Relaxed structures: R-3m SrCN2(01-12) on Fm-3m Mg2Ge(111)

4 cells of SrCN2(01-12) on 5 of Mg2Ge(111), with [2-1-10] along [1-21]; the film is strained by +1.3% and −1.7% in the plane and +0.9% along its normal. The learned potential PET-MAD placed the film on the substrate, for up to three pairs of terminations. DFT then relaxed up to 6 Å on each side of the interface, with the rest of the substrate held and the rest of the film rigid, and the same atoms of each slab alone.

The interface (24 C, 35 Ge, 70 Mg, 48 N and 24 Sr atoms), relaxed in r2SCAN+rVV10:
201
Lattice="0 7.7679 0 -11.2121 -3.884 0 0 0 56" pbc="T T F"
Mg -6.728 -1.293 6.92
Mg -8.97 2.59 6.92
Mg -4.485 2.59 6.92
Mg -0.001 2.59 6.92
Mg -2.243 6.474 6.92
Ge -8.971 0 7.622
Ge -4.486 0 7.622
Ge -0.002 0 7.622
Ge -6.729 3.884 7.622
Ge -2.244 3.884 7.622
Mg -8.969 -2.589 8.621
Mg -6.726 1.295 8.621
Mg -2.242 1.295 8.621
Mg -4.484 5.179 8.621
Mg 0.001 5.179 8.621
Mg -8.968 0 10.419
Mg -4.484 0 10.419
Mg -11.211 3.884 10.419
Mg -6.726 3.884 10.419
Mg -2.241 3.884 10.419
Ge -8.97 -2.589 11.36
Ge -6.727 1.295 11.36
Ge -2.242 1.295 11.36
Ge -4.485 5.179 11.36
Ge 0 5.179 11.36
Mg -6.727 -1.295 12.26
Mg -8.97 2.589 12.26
Mg -4.485 2.589 12.26
Mg 0 2.589 12.26
Mg -2.242 6.473 12.26
Mg -8.97 -2.589 14.09
Mg -6.727 1.295 14.09
Mg -2.242 1.295 14.09
Mg -4.485 5.179 14.09
Mg 0 5.179 14.09
Ge -6.727 -1.295 15.006
Ge -8.97 2.589 15.006
Ge -4.485 2.589 15.006
Ge 0 2.589 15.006
Ge -2.242 6.473 15.006
Mg -8.97 0 15.921
Mg -4.485 0 15.921
Mg 0 0 15.921
Mg -6.727 3.884 15.921
Mg -2.242 3.884 15.921
Mg -6.727 -1.295 17.752
Mg -8.97 2.589 17.752
Mg -4.485 2.589 17.752
Mg 0 2.589 17.752
Mg -2.242 6.473 17.752
Ge -8.97 0 18.668
Ge -4.485 0 18.668
Ge 0 0 18.668
Ge -6.727 3.884 18.668
Ge -2.242 3.884 18.668
Mg -8.97 -2.589 19.583
Mg -6.727 1.295 19.583
Mg -2.242 1.295 19.583
Mg -4.485 5.179 19.583
Mg 0 5.179 19.583
Mg -8.97 0 21.414
Mg -4.485 0 21.414
Mg 0 0 21.414
Mg -6.727 3.884 21.414
Mg -2.242 3.884 21.414
Ge -8.97 -2.589 22.33
Ge -6.727 1.295 22.33
Ge -2.242 1.295 22.33
Ge -4.485 5.179 22.33
Ge 0 5.179 22.33
Mg -6.727 -1.295 23.245
Mg -8.97 2.589 23.245
Mg -4.485 2.589 23.245
Mg 0 2.589 23.245
Mg -2.242 6.473 23.245
Mg -8.97 -2.589 25.076
Mg -6.727 1.295 25.076
Mg -2.242 1.295 25.076
Mg -4.485 5.179 25.076
Mg 0 5.179 25.076
Ge -11.2 -1.288 25.988
Ge -6.737 -1.293 26.013
Ge -8.978 2.589 26.014
Ge -4.52 2.597 25.995
Ge -2.252 6.458 25.954
Mg -4.492 -0.002 26.922
Mg -0.026 -0.004 26.915
Mg -2.259 3.84 26.888
Mg -8.945 0.02 26.958
Mg -6.789 3.91 26.959
Mg -11.156 -1.222 28.709
Mg -4.619 2.666 28.721
Mg -2.288 6.375 28.654
Mg -6.774 -1.302 28.804
Mg -9.015 2.587 28.803
Ge -0.091 7.732 29.65
Ge -4.488 -0.035 29.661
Ge -2.291 3.87 29.651
Ge -8.982 0.034 29.826
Ge -6.823 3.932 29.84
Mg -2.286 1.299 29.871
Mg -6.639 1.315 30.538
Mg -9.195 -2.583 30.579
Mg -4.493 5.181 30.603
Mg -0.107 5.187 30.591
N -6.369 1.322 32.645
N -9.504 -2.575 32.705
N -4.055 5.27 32.695
N -0.625 5.296 32.683
Sr -2.344 -0.503 32.912
C -5.19 1.382 33.013
Sr -2.307 3.352 33.025
C -10.683 -2.529 33.093
C -10.692 1.488 33.146
Sr -8.026 -0.516 33.163
Sr -7.772 3.392 33.231
C -5.172 5.356 33.227
N -4.038 1.45 33.404
N -0.601 1.41 33.545
N -9.556 1.55 33.582
N -6.245 5.431 33.801
N -2.764 -0.637 35.52
N -2.78 3.499 35.614
N -8.417 -0.57 35.735
N -8.394 3.489 35.792
Sr -10.183 -2.445 36.043
Sr -4.315 1.424 36.066
Sr -9.991 1.458 36.14
C -1.659 3.478 36.118
Sr -4.55 5.332 36.05
C -1.664 7.167 36.069
C -7.273 -0.5 36.182
C -7.242 3.395 36.207
N -6.122 -0.421 36.611
N -6.075 3.292 36.586
N -0.529 3.444 36.603
N -0.557 7.215 36.605
N -9.813 -2.389 38.65
N -9.813 1.495 38.65
N -4.207 1.495 38.65
N -4.207 5.379 38.65
C -8.722 -2.494 39.208
Sr -5.921 -0.552 39.209
C -8.722 1.39 39.208
C -3.116 1.39 39.208
Sr -5.921 3.332 39.209
Sr -0.315 3.332 39.209
C -3.116 5.274 39.208
Sr -0.315 7.216 39.209
N -7.632 -2.596 39.768
N -7.632 1.288 39.768
N -2.026 1.288 39.768
N -2.026 5.172 39.768
N -5.637 -0.447 41.796
N -5.637 3.437 41.796
N -0.031 3.437 41.796
N -0.031 7.321 41.796
Sr -7.351 -2.494 42.355
C -10.152 -0.552 42.355
C -4.546 -0.552 42.355
Sr -7.351 1.39 42.355
Sr -1.745 1.39 42.355
C -10.152 3.332 42.355
C -4.546 3.332 42.355
Sr -1.745 5.274 42.355
N -9.062 -0.654 42.914
N -3.456 -0.654 42.914
N -9.062 3.23 42.914
N -3.456 3.23 42.914
N -7.144 1.341 44.981
N -1.538 1.341 44.981
N -7.144 5.225 44.981
N -1.538 5.225 44.981
Sr -8.813 -0.602 45.524
Sr -3.207 -0.602 45.524
C -6.016 1.339 45.465
C -0.41 1.339 45.465
Sr -8.813 3.282 45.524
Sr -3.207 3.282 45.524
C -6.016 5.223 45.465
C -0.41 5.223 45.465
N -10.495 -2.544 45.949
N -10.495 1.34 45.949
N -4.889 1.34 45.949
N -4.889 5.224 45.949
N -8.738 -0.601 48.189
N -3.132 -0.601 48.189
N -8.738 3.283 48.189
N -3.132 3.283 48.189
Sr -10.417 -2.541 48.516
Sr -10.417 1.343 48.516
Sr -4.811 1.343 48.516
Sr -4.811 5.227 48.516
C -7.556 -0.6 48.561
C -1.95 -0.6 48.561
C -7.556 3.284 48.561
C -1.95 3.284 48.561
N -6.386 -0.597 48.899
N -6.386 3.287 48.899
N -0.78 3.287 48.899
N -0.78 7.171 48.899

The strained slab of R-3m SrCN2(01-12) alone (24 C, 48 N and 24 Sr atoms), relaxed in r2SCAN+rVV10:
96
Lattice="0 7.7679 0 -11.2121 -3.884 0 0 0 30.24" pbc="T T F"
N -6.951 1.465 7.066
N -1.344 1.474 7.063
N -6.951 5.35 7.067
N -1.344 5.359 7.06
Sr -8.521 -0.476 7.427
Sr -2.914 -0.468 7.424
C -5.774 1.47 7.392
C -0.169 1.47 7.391
Sr -8.521 3.408 7.427
Sr -2.914 3.416 7.425
C -5.775 5.354 7.392
C -0.169 5.354 7.389
N -10.192 -2.418 7.739
N -10.193 1.466 7.739
N -4.585 1.475 7.737
N -4.586 5.358 7.737
N -8.5 -0.474 9.986
N -2.893 -0.469 9.984
N -8.5 3.41 9.986
N -2.893 3.416 9.984
Sr -10.179 -2.419 10.398
Sr -10.179 1.466 10.398
Sr -4.572 1.47 10.397
Sr -4.573 5.354 10.397
C -7.368 -0.474 10.464
C -1.762 -0.473 10.462
C -7.367 3.41 10.464
C -1.761 3.411 10.462
N -6.232 -0.474 10.935
N -6.232 3.41 10.935
N -0.627 3.405 10.936
N -0.627 7.289 10.936
N -9.907 -2.363 12.988
N -9.907 1.521 12.988
N -4.301 1.521 12.988
N -4.301 5.405 12.988
C -8.816 -2.468 13.546
Sr -6.015 -0.527 13.547
C -8.816 1.416 13.546
C -3.21 1.416 13.546
Sr -6.015 3.357 13.547
Sr -0.408 3.357 13.547
C -3.21 5.3 13.546
Sr -0.408 7.241 13.547
N -7.726 -2.57 14.106
N -7.726 1.314 14.106
N -2.119 1.314 14.106
N -2.119 5.198 14.106
N -5.731 -0.421 16.134
N -5.731 3.463 16.134
N -0.125 3.463 16.134
N -0.125 7.347 16.134
Sr -7.445 -2.469 16.693
C -10.246 -0.526 16.693
C -4.64 -0.526 16.693
Sr -7.445 1.415 16.693
Sr -1.839 1.415 16.693
C -10.246 3.358 16.693
C -4.64 3.358 16.693
Sr -1.839 5.299 16.693
N -9.156 -0.628 17.252
N -3.55 -0.628 17.252
N -9.156 3.256 17.252
N -3.55 3.256 17.252
N -7.238 1.366 19.319
N -1.632 1.366 19.319
N -7.238 5.25 19.319
N -1.632 5.25 19.319
C -6.11 1.364 19.803
C -0.504 1.364 19.803
C -6.11 5.248 19.803
C -0.504 5.248 19.803
Sr -8.907 -0.577 19.862
Sr -3.301 -0.577 19.862
Sr -8.907 3.308 19.862
Sr -3.301 3.308 19.862
N -10.589 -2.519 20.287
N -10.589 1.365 20.287
N -4.983 1.365 20.287
N -4.983 5.249 20.287
N -8.832 -0.576 22.527
N -3.225 -0.576 22.527
N -8.832 3.308 22.527
N -3.225 3.308 22.527
Sr -10.511 -2.516 22.854
C -7.65 -0.574 22.899
C -2.044 -0.574 22.899
Sr -10.511 1.368 22.854
Sr -4.905 1.368 22.854
C -7.65 3.31 22.899
C -2.044 3.31 22.899
Sr -4.905 5.252 22.854
N -6.48 -0.572 23.237
N -6.48 3.312 23.237
N -0.874 3.312 23.237
N -0.874 7.196 23.237
